Relaxed surfaces of CaRe2O8 (P213)

Miller indices refer to the conventional cell with roughly a = 9.6 Å. A slab's termination, or an adsorbate's site, needn't be the most stable one. Unless it was free, the lattice is the bulk crystal's, which may come from another functional.

A (111) slab (8 Ca, 64 O and 16 Re atoms), relaxed in r2SCAN with the first 33 atoms held:
88
Lattice="13.6243 0 0 6.8121 11.799 0 0 0 27.619" pbc="T T F"
O 5.805 2.175 12.18
O 8.838 3.94 12.18
O 5.793 5.684 12.18
O 11.668 3.98 12.294
O 17.968 8.114 12.294
O 11.238 11.503 12.294
O 14.644 3.523 13.072
O 9.354 9.154 13.072
O 16.875 10.921 13.072
Re 4.901 1.104 13.198
Re 10.218 3.692 13.198
Re 5.318 7.003 13.198
O 3.508 1.907 13.766
O 10.218 2.085 13.766
O 6.71 7.807 13.766
O 13.624 7.866 13.933
O 5.875 0.622 14.547
O 10.148 4.777 14.547
O 4.413 6.4 14.547
O 6.812 3.933 14.693
Re 14.606 3.366 14.798
Re 9.237 9.266 14.798
Re 17.03 10.966 14.798
O 14.489 1.702 15.268
O 7.854 10.199 15.268
O 18.53 11.697 15.268
O 13.211 4.171 15.367
O 17.03 9.356 15.367
O 10.631 10.071 15.367
O 15.989 4.12 15.521
O 9.198 7.691 15.521
O 15.686 11.786 15.521
Re 13.624 7.866 15.638
O 9.514 1.434 7.604
O 3.297 2.843 7.604
O 7.626 7.522 7.604
O 0 0 8.515
O 13.624 7.866 8.594
Re 9.409 1.426 9.298
Re 3.342 2.938 9.298
Re 7.685 7.436 9.298
O 7.98 2.295 9.793
O 4.81 3.741 9.793
O 7.647 5.763 9.793
O 3.309 1.344 9.946
O 10.806 2.193 9.946
O 15.569 3.833 9.867
O 9.16 8.198 9.867
O 6.322 8.261 9.946
O 16.144 11.566 9.867
Re 0 0 10.21
Re 13.624 7.866 10.286
O 13.693 1.634 10.788
O 13.525 6.215 10.828
O 15.104 8.605 10.828
O 12.245 8.778 10.828
O 8.193 10.922 10.788
O 18.987 11.042 10.788
Ca 6.812 3.933 10.932
Ca 13.628 3.89 11.061
Ca 10.18 9.851 11.061
Ca 17.065 9.857 11.061
O 14.994 6.969 16.202
O 12.163 7.128 16.202
O 13.716 9.501 16.202
Re 6.812 3.933 16.398
Ca 10.259 5.898 16.571
Ca 17.011 5.935 16.571
Ca 13.603 11.765 16.571
Ca 0 0 16.704
O 6.9 2.293 16.961
O 5.348 4.677 16.961
O 8.189 4.829 16.961
O 12.935 1.981 17.75
O 19.066 10.212 17.75
O 8.872 11.405 17.75
O 11.492 4.49 17.859
O 17.614 7.707 17.859
O 11.767 11.4 17.859
O 14.344 4.419 18.102
O 10.279 8.966 18.102
O 16.249 10.213 18.102
Re 12.881 3.586 18.445
Re 17.703 9.362 18.445
Re 10.29 10.65 18.445
O 12.743 3.437 20.129
O 17.901 9.317 20.129
O 10.229 10.844 20.129

A (110) slab (8 Ca, 64 O and 16 Re atoms), relaxed in r2SCAN with the first 42 atoms held:
88
Lattice="9.6338 0 0 0 13.6243 0 0 0 29.9668" pbc="T T F"
O 8.864 7.819 11.831
O 0.846 12.604 11.781
O 5.587 1.45 12.273
O 2.721 3.476 12.261
O 5.488 12.244 12.343
O 2.116 6.812 12.867
O 0.072 3.406 13.178
O 2.701 0.413 13.28
Ca 4.813 3.401 13.28
Re 8.577 8.724 13.28
O 9.561 10.116 13.28
Ca 4.82 10.218 13.275
Re 1.714 12.643 13.28
O 6.912 9.199 13.35
O 2.748 11.26 13.436
O 4.19 5.468 14.145
O 6.886 3.561 14.322
Re 3.102 6.812 14.262
O 3.97 8.312 14.3
O 0.627 12.76 14.625
O 8.962 7.749 14.66
O 4.145 2.469 15.307
O 5.444 11.083 15.342
O 2.069 6.657 15.645
O 8.787 1.906 15.667
Re 7.919 3.406 15.705
O 9.007 4.75 15.822
O 7.565 12.583 16.531
O 2.095 1.019 16.617
Ca 0.004 0 16.692
O 4.745 0.102 16.686
Re 3.76 1.494 16.686
Ca 9.63 6.817 16.686
O 7.517 9.805 16.686
Re 6.531 11.2 16.686
O 4.889 6.812 16.789
O 6.933 3.406 17.1
O 0.671 11.598 17.624
O 7.538 6.742 17.706
O 0.77 8.769 17.693
O 4.047 2.399 18.136
O 5.663 11.238 18.186
O 7.044 10.455 7.862
O 5.813 3.694 8.707
O 4.842 8.063 8.935
O 9.094 8.898 9.005
Re 8.161 10.373 9.138
O 9.182 11.807 9.087
O 7.89 5.402 9.541
O 2.227 7.471 9.807
O 8.072 2.561 9.898
Re 7.002 3.938 9.897
Ca 0.05 6.859 9.954
Ca 9.209 0.188 10.163
O 4.161 0.026 10.308
Re 3.886 7.76 10.309
O 6.98 13.534 10.355
O 7.309 10.355 10.626
O 0.703 4.712 10.76
O 0.89 1.856 10.952
O 4.51 6.372 11.093
Re 5.53 0.006 11.315
O 6.237 4.057 11.444
O 4.004 9.129 11.391
Re 1.07 3.369 11.791
Re 5.887 6.849 18.176
O 1.42 6.161 18.523
O 8.821 1.089 18.576
Re 0.713 10.212 18.651
O 9.327 3.846 18.874
O 5.707 8.362 19.015
O 5.52 5.506 19.207
O 2.493 13.487 19.341
O 2.163 10.309 19.611
Re 8.702 2.458 19.658
O 8.978 10.192 19.659
Ca 4.392 10.03 19.804
Ca 4.867 3.359 20.013
Re 2.185 6.28 20.07
O 3.255 7.657 20.069
O 7.044 2.747 20.16
O 3.073 4.816 20.426
Re 3.344 13.469 20.829
O 4.366 12.035 20.88
O 4.277 1.32 20.962
O 0.025 2.155 21.032
O 0.996 6.524 21.26
O 2.227 13.387 22.105

A (221) slab (16 Ca, 128 O and 32 Re atoms), relaxed in r2SCAN with the first 116 atoms held:
176
Lattice="13.6243 0 0 6.8121 20.4364 0 0 0 32.0872" pbc="T T F"
Re 5.318 10.357 11.908
O 7.677 17.173 12.131
O 5.805 5.434 12.243
O 6.71 11.285 12.237
Ca 3.406 1.14 12.257
Ca 10.223 1.132 12.259
O 13.624 11.388 12.381
Re 17.03 14.606 12.369
O 18.53 15.437 12.623
Re 13.624 19.628 12.614
O 14.644 6.975 12.734
Re 10.218 7.171 12.81
Re 9.237 12.97 12.832
O 15.686 15.592 12.842
O 8.157 0.256 12.867
O 12.125 20.434 12.94
O 4.425 3.088 13.025
O 7.854 13.996 13.03
O 10.631 13.9 13.161
O 4.413 10.144 13.371
O 17.03 13.211 13.356
Re 4.901 4.681 13.514
O 13.78 18.193 13.574
O 3.508 5.609 13.842
O 10.218 5.779 13.794
O 10.148 8.582 13.812
O 10.063 2.739 13.933
Ca 6.812 15.897 13.872
Ca 13.619 15.892 13.865
O 17.968 20.263 13.947
O 9.198 11.652 13.957
Re 13.624 11.852 14.022
O 13.694 13.58 14.129
O 6.812 7.81 14.182
O 2.541 1.039 14.413
Re 14.606 7.293 14.438
O 19.417 17.894 14.499
O 13.211 8.223 14.766
O 15.004 11.164 14.812
O 12.175 11.28 14.779
O 5.875 4.584 14.943
O 15.989 8.216 14.929
O 8.838 16.216 14.974
O 11.668 16.285 15.072
Re 18.942 19.44 15.12
O 14.489 5.82 15.343
O 20.334 20.368 15.448
Ca 10.223 10.215 15.471
Ca 17.03 10.223 15.468
O 5.805 14.517 15.454
O 6.812 0.034 15.593
Re 10.218 3.252 15.581
O 11.718 4.083 15.834
Re 6.812 8.275 15.826
O 14.644 16.058 15.946
Re 2.425 1.616 16.043
Re 10.218 16.254 16.021
O 8.874 4.239 16.053
O 8.157 9.339 16.078
O 1.042 2.642 16.241
O 5.312 9.08 16.151
O 4.425 12.171 16.236
O 3.819 2.546 16.372
O 10.218 1.858 16.567
O 18.037 19.227 16.582
Re 4.901 13.763 16.725
O 6.967 6.84 16.785
O 10.218 14.862 17.005
O 10.148 17.665 17.024
Ca 6.807 4.538 17.076
Ca 13.624 4.543 17.084
O 10.063 11.822 17.144
O 17.133 14.691 17.053
O 2.386 0.298 17.168
Re 6.812 0.498 17.233
O 11.155 8.91 17.158
O 6.882 2.226 17.34
O 6.812 16.893 17.394
O 16.166 10.122 17.625
Re 14.606 16.376 17.649
O 12.605 6.54 17.71
O 13.211 17.306 17.978
O 15.004 20.246 18.023
O 12.175 20.363 17.991
O 15.989 17.298 18.14
O 2.026 4.862 18.185
O 5.875 13.667 18.155
O 4.856 4.932 18.284
Re 12.13 8.087 18.331
O 14.489 14.903 18.554
O 12.617 3.163 18.665
O 13.522 9.015 18.659
Ca 10.223 19.298 18.682
Ca 17.03 19.306 18.68
O 6.812 9.117 18.804
Re 10.218 12.335 18.792
O 11.718 13.166 19.045
Re 6.812 17.358 19.037
O 7.832 4.704 19.157
Re 3.406 4.901 19.232
Re 16.049 10.699 19.255
O 8.874 13.322 19.265
O 8.157 18.422 19.289
O 11.238 0.817 19.447
O 18.937 18.163 19.363
O 14.666 11.725 19.453
O 17.443 11.629 19.583
O 11.225 7.874 19.793
O 10.218 10.941 19.778
Re 11.713 2.41 19.937
O 6.967 15.922 19.996
O 3.406 3.508 20.216
O 3.336 6.312 20.235
O 10.321 3.338 20.265
Ca 6.807 13.621 20.288
Ca 13.624 13.626 20.295
O 3.161 4.783 7.811
O 9.926 3.692 8.208
Re 3.295 5.216 9.447
O 13.714 3.712 9.745
O 4.736 6.18 9.654
O 7.521 18.626 9.729
Re 9.651 4.121 9.825
O 8.259 5.164 9.894
O 15.479 6.094 9.936
O 3.428 3.781 10.392
O 11.069 4.927 10.433
Ca 6.725 6.838 10.75
O 16.868 14.177 10.73
O 9.355 2.672 10.753
O 4.361 11.172 10.764
Ca 13.434 6.076 10.991
O 13.626 19.173 10.979
Re 13.577 2.876 11.237
O 5.817 8.801 11.235
O 9.353 12.394 11.231
O 12.145 1.902 11.266
Re 7.737 18.757 11.411
O 1.352 1.906 11.52
O 9.271 19.558 11.734
O 8.841 7.161 11.756
O 11.694 7.248 11.885
O 20.083 19.71 12.055
O 13.473 4.146 12.408
O 11.464 18.295 20.279
O 15.992 9.353 20.352
Re 6.815 9.607 20.437
O 6.894 11.333 20.495
O 14.322 18.283 20.536
O 13.766 5.82 20.709
Re 7.741 5.208 20.829
O 12.913 15.837 20.807
O 6.338 6.191 21.02
Re 12.856 17.563 21.073
O 5.361 9.078 21.231
O 12.675 2.309 21.339
O 9.128 6.151 21.336
O 8.187 8.951 21.258
O 15.682 13.57 21.464
O 4.95 13.602 21.606
Ca 3.438 7.99 21.731
O 7.561 3.849 21.833
Ca 10.283 8.091 21.826
O 12.208 12.492 21.82
O 9.383 12.658 22.118
Re 13.722 6.317 22.348
Re 17.088 13.036 22.355
O 17.078 11.32 22.487
O 12.278 7.265 22.624
O 15.174 7.252 22.703
O 10.696 10.181 22.673
Re 10.821 11.929 22.725
O 12.716 17.84 22.742
O 13.693 4.946 23.344
O 17.007 13.684 23.922
O 11.007 12.4 24.346
